Relaxed point defects in AsNa3 (Fm-3m)

Each is one defect in a periodic cell, named by the atoms that it adds and removes. Nearby atoms may have rearranged, and its site needn't be the most stable one. Unless it was free, the lattice is the bulk crystal's, which may come from another functional.

Na in place of one As atom (As11Na37, charge -4), relaxed in r2SCAN+rVV10:
48
Lattice="0 7.0447 -7.0447 0 -7.0447 -7.0447 -10.567 0 -3.5223" pbc="T T T"
Na -3.533 -0.213 -13.997
As -6.88 0.036 -13.884
Na -8.793 -1.724 -12.317
Na -5.123 1.699 -12.25
Na -8.839 1.813 -12.293
Na -1.835 1.84 -12.277
Na -1.791 -1.777 -12.163
Na -5.272 -1.696 -12.167
Na -10.476 -3.626 -10.634
As -6.95 -3.604 -10.607
Na -3.66 -3.643 -10.646
As -10.565 -0.001 -10.569
As -6.882 3.398 -10.575
As 0.001 3.53 -10.551
Na -3.704 3.687 -10.622
Na -7.062 0.184 -10.476
Na -0.186 0.08 -10.425
As -3.501 0.012 -10.337
Na -1.8 5.328 -8.953
Na -1.844 -5.336 -8.893
Na -8.75 -1.895 -8.864
Na -5.332 -1.775 -8.856
Na -5.355 5.379 -8.859
Na -5.191 -5.368 -8.763
Na -1.753 -1.881 -8.793
Na -5.229 1.771 -8.765
Na -8.822 1.883 -8.818
Na -1.824 1.899 -8.74
Na -8.727 5.336 -8.713
Na -8.783 -5.319 -8.649
As -7.059 -0.012 -7.286
Na -10.402 -0.085 -7.18
Na -3.516 -0.186 -7.122
Na -6.853 -3.694 -7.006
As -3.691 -3.396 -7.03
Na -6.882 3.641 -7.007
As -3.622 3.604 -7.007
Na -0.062 3.645 -7.014
Na -8.756 1.77 -5.464
Na -5.454 -1.698 -5.353
Na -5.302 1.689 -5.443
Na -8.703 -1.815 -5.344
Na -1.72 -1.819 -5.323
Na -1.76 1.739 -5.311
As -3.674 -0.031 -3.739
Na -7.04 0.226 -3.577
Na -10.565 0.004 -3.524
As 0 3.519 -3.518

Na in place of one As atom (As11Na37, charge +1, atomic moments summing to 0.3 μB), relaxed in r2SCAN+rVV10:
48
Lattice="0 7.0447 -7.0447 0 -7.0447 -7.0447 -10.567 0 -3.5223" pbc="T T T"
As -7.036 -0.019 -14.067
Na -0.011 0 -14.088
Na -3.597 0.105 -14.088
Na -8.73 1.795 -12.374
Na -8.777 -1.776 -12.348
Na -5.255 -1.642 -12.292
Na -5.362 1.718 -12.325
Na -1.965 -1.887 -12.243
Na -1.903 1.927 -12.207
Na -3.849 -3.629 -10.631
As -0.011 -3.519 -10.568
As -6.967 -3.434 -10.58
Na -7.199 -0.042 -10.57
As -3.508 0.079 -10.558
As -0.011 3.52 -10.563
Na -10.552 3.314 -10.532
Na -3.85 3.381 -10.498
As -7.019 3.507 -10.547
Na -0.016 0.04 -10.386
Na -1.914 -5.162 -8.944
Na -1.849 -1.774 -8.875
Na -5.233 -1.648 -8.858
Na -1.967 5.137 -8.905
Na -5.338 -5.325 -8.818
Na -8.79 -1.806 -8.801
Na -5.359 1.64 -8.756
Na -1.807 1.802 -8.81
Na -5.257 5.331 -8.797
Na -8.63 -5.131 -8.718
Na -8.741 1.779 -8.746
Na -8.673 5.158 -8.677
Na -10.559 -0.045 -7.227
As -3.568 -3.511 -7.067
Na -6.756 -3.368 -7.113
Na -0.06 -3.305 -7.073
As -7.09 -0.077 -7.051
Na -3.372 0.038 -7.041
As -0.014 0 -7.044
As -3.621 3.433 -7.033
Na -6.75 3.632 -6.985
Na -8.686 -1.928 -5.388
Na -8.641 1.904 -5.365
Na -5.224 -1.717 -5.29
Na -5.33 1.64 -5.323
Na -1.86 -1.803 -5.231
Na -1.804 1.772 -5.244
Na -6.992 -0.094 -3.527
As -3.559 0.017 -3.544

Na in place of one As atom (As11Na37, charge -1, atomic moments summing to 0.7 μB), relaxed in r2SCAN+rVV10:
48
Lattice="0 7.0447 -7.0447 0 -7.0447 -7.0447 -10.567 0 -3.5223" pbc="T T T"
Na -3.579 -0.08 -14.032
As -6.951 0.01 -14.014
Na -8.778 -1.756 -12.354
Na -8.776 1.803 -12.367
Na -5.251 1.73 -12.311
Na -1.843 1.869 -12.28
Na -1.837 -1.852 -12.23
Na -5.288 -1.679 -12.246
Na -3.74 -3.572 -10.612
Na -10.556 -3.454 -10.633
As -6.937 -3.511 -10.587
As 0.001 -3.521 -10.562
As -10.561 0.002 -10.568
As 0.001 3.525 -10.559
As -3.511 0.044 -10.491
Na -0.09 0.044 -10.474
Na -7.13 0.092 -10.532
As -6.946 3.456 -10.544
Na -3.732 3.493 -10.537
Na -1.855 -5.242 -8.902
Na -1.848 5.224 -8.9
Na -5.249 -5.323 -8.788
Na -8.775 -1.834 -8.831
Na -1.791 -1.811 -8.841
Na -5.279 -1.689 -8.845
Na -5.28 1.684 -8.768
Na -8.78 1.824 -8.768
Na -1.794 1.828 -8.777
Na -5.302 5.337 -8.825
Na -8.734 -5.213 -8.717
Na -8.716 5.243 -8.712
Na -6.828 -3.494 -7.09
As -3.616 -3.455 -7.062
Na -3.44 -0.098 -7.053
Na -10.476 -0.045 -7.131
As -7.052 -0.043 -7.129
As -3.63 3.515 -7.024
Na 0 3.456 -7.034
Na -6.821 3.585 -7.019
Na -5.289 1.687 -5.37
Na -8.718 1.85 -5.386
Na -8.711 -1.866 -5.334
Na -1.771 -1.811 -5.256
Na -5.321 -1.73 -5.299
Na -1.778 1.76 -5.267
As -3.61 -0.004 -3.613
Na -6.986 0.097 -3.556
Na -10.565 -0.001 -3.522

Na in place of one As atom (As11Na37, charge -3, atomic moments summing to 0.2 μB), relaxed in r2SCAN+rVV10:
48
Lattice="0 7.0447 -7.0447 0 -7.0447 -7.0447 -10.567 0 -3.5223" pbc="T T T"
As -10.565 3.526 -14.079
Na -3.559 -0.214 -13.995
As -6.941 0.03 -13.913
Na -8.778 -1.736 -12.309
Na -5.149 1.686 -12.254
Na -8.817 1.826 -12.286
Na -1.865 1.865 -12.308
Na -1.81 -1.811 -12.189
Na -5.284 -1.686 -12.174
Na -3.701 -3.636 -10.66
Na -10.459 -3.572 -10.638
As -6.937 -3.585 -10.607
As 0.001 -3.523 -10.563
As -10.564 -0.001 -10.57
As -6.863 3.403 -10.566
Na -3.717 3.682 -10.632
Na -7.089 0.167 -10.485
As -3.471 0.006 -10.387
Na -0.165 0.076 -10.389
Na -1.865 -5.282 -8.859
Na -8.738 -1.888 -8.855
Na -5.333 -1.755 -8.851
Na -1.828 5.283 -8.921
Na -5.347 5.366 -8.856
Na -5.206 -5.36 -8.762
Na -1.771 -1.89 -8.796
Na -5.227 1.753 -8.767
Na -8.805 1.884 -8.814
Na -1.835 1.89 -8.753
Na -8.706 5.278 -8.753
Na -8.745 -5.28 -8.688
Na -10.417 -0.076 -7.215
As -7.09 -0.006 -7.234
Na -3.485 -0.163 -7.114
Na 0 -7.043 -7.045
Na -6.837 -3.671 -6.99
As -3.707 -3.399 -7.038
Na -6.86 3.634 -6.991
As -3.635 3.586 -7.003
Na -0.07 3.574 -7.019
Na -5.419 -1.679 -5.352
Na -5.296 1.688 -5.436
Na -8.74 1.807 -5.437
Na -8.688 -1.846 -5.308
Na -1.735 -1.831 -5.332
Na -1.767 1.754 -5.32
As -3.615 -0.021 -3.711
Na -7.019 0.219 -3.575

One Na vacancy (As23Na68, charge -1), relaxed in r2SCAN+rVV10:
91
Lattice="-7.0447 10.567 -3.5223 -10.567 -7.0447 3.5223 7.0447 3.5223 10.567" pbc="T T T"
Na -5.245 8.636 -1.75
Na -8.693 8.9 -1.694
As -17.597 3.512 0.01
As -10.494 3.518 0.003
As -3.595 3.521 0.03
Na -7.027 3.555 -0.012
As -7.027 6.981 -0.026
Na -3.446 6.957 0.023
Na -10.471 7.158 -0.036
Na -14.668 4.098 0.592
Na -8.643 8.924 1.64
Na -12.409 1.823 1.685
Na -1.666 5.19 1.676
Na -12.169 5.319 1.721
Na -5.339 8.867 1.701
Na -8.903 -1.85 1.79
Na -5.308 -1.793 1.758
Na -8.795 1.749 1.763
Na -5.304 1.763 1.751
Na -1.923 1.75 1.787
Na -8.779 5.283 1.766
Na -5.316 5.318 1.77
Na -12.195 -1.903 1.88
Na 0.592 0.567 2.973
As -7.066 -3.522 3.511
Na -6.987 0.001 3.491
As -3.615 -0.048 3.523
As -10.597 0.092 3.504
As -14.072 3.534 3.528
Na -10.581 3.453 3.529
As -7.036 3.528 3.542
As -0.018 3.519 3.541
Na -3.561 3.622 3.531
As -3.495 7.027 3.493
As -10.472 7.072 3.476
Na -3.392 10.611 3.529
Na -7.091 7.065 3.564
Na -0.046 7.057 3.581
Na -9.986 -4.131 4.102
Na -1.749 1.654 5.209
Na 1.854 5.209 5.238
Na -12.382 5.376 5.156
Na -5.219 8.808 5.241
Na -8.842 -1.598 5.266
Na -12.354 1.758 5.284
Na -8.814 1.789 5.3
Na -5.256 1.765 5.288
Na -8.817 5.277 5.307
Na -5.285 5.295 5.309
Na -1.761 5.296 5.274
Na -1.789 8.798 5.309
Na -1.711 12.338 5.316
Na -5.366 -1.852 5.352
Na 1.765 1.771 5.448
Na -7.636 -4.08 6.47
Na -3.531 -0.117 7.033
As -7.063 0.066 7.022
As -3.514 3.552 7.048
As -0.002 7.02 7.019
Na -10.722 7.092 6.995
As -7.012 7.067 6.973
Na -0.018 10.549 7.021
As 0.01 0.008 7.11
As -10.592 3.542 7.062
Na -7.008 3.514 7.071
Na -0.129 3.516 7.058
As 3.567 3.509 7.129
Na -3.555 6.993 7.108
As -3.507 10.587 7.071
Na -5.436 -1.887 8.643
Na -1.764 -1.77 8.797
Na -1.805 1.72 8.828
Na -8.791 1.752 8.808
Na -5.257 1.757 8.779
Na 1.756 1.762 8.8
Na -1.766 5.279 8.832
Na 1.76 5.273 8.793
Na -8.72 5.354 8.845
Na -1.758 8.799 8.799
Na 1.781 8.758 8.778
Na -5.428 5.42 8.95
Na -5.336 8.729 8.901
As -3.584 -0.073 10.469
Na -6.943 0.009 10.538
Na 0.084 -0.022 10.508
Na 3.496 3.438 10.547
As -7.015 3.423 10.581
Na -3.59 3.543 10.564
As -0.02 3.484 10.573
Na -1.77 -1.773 12.165
Na -5.238 -1.68 12.439
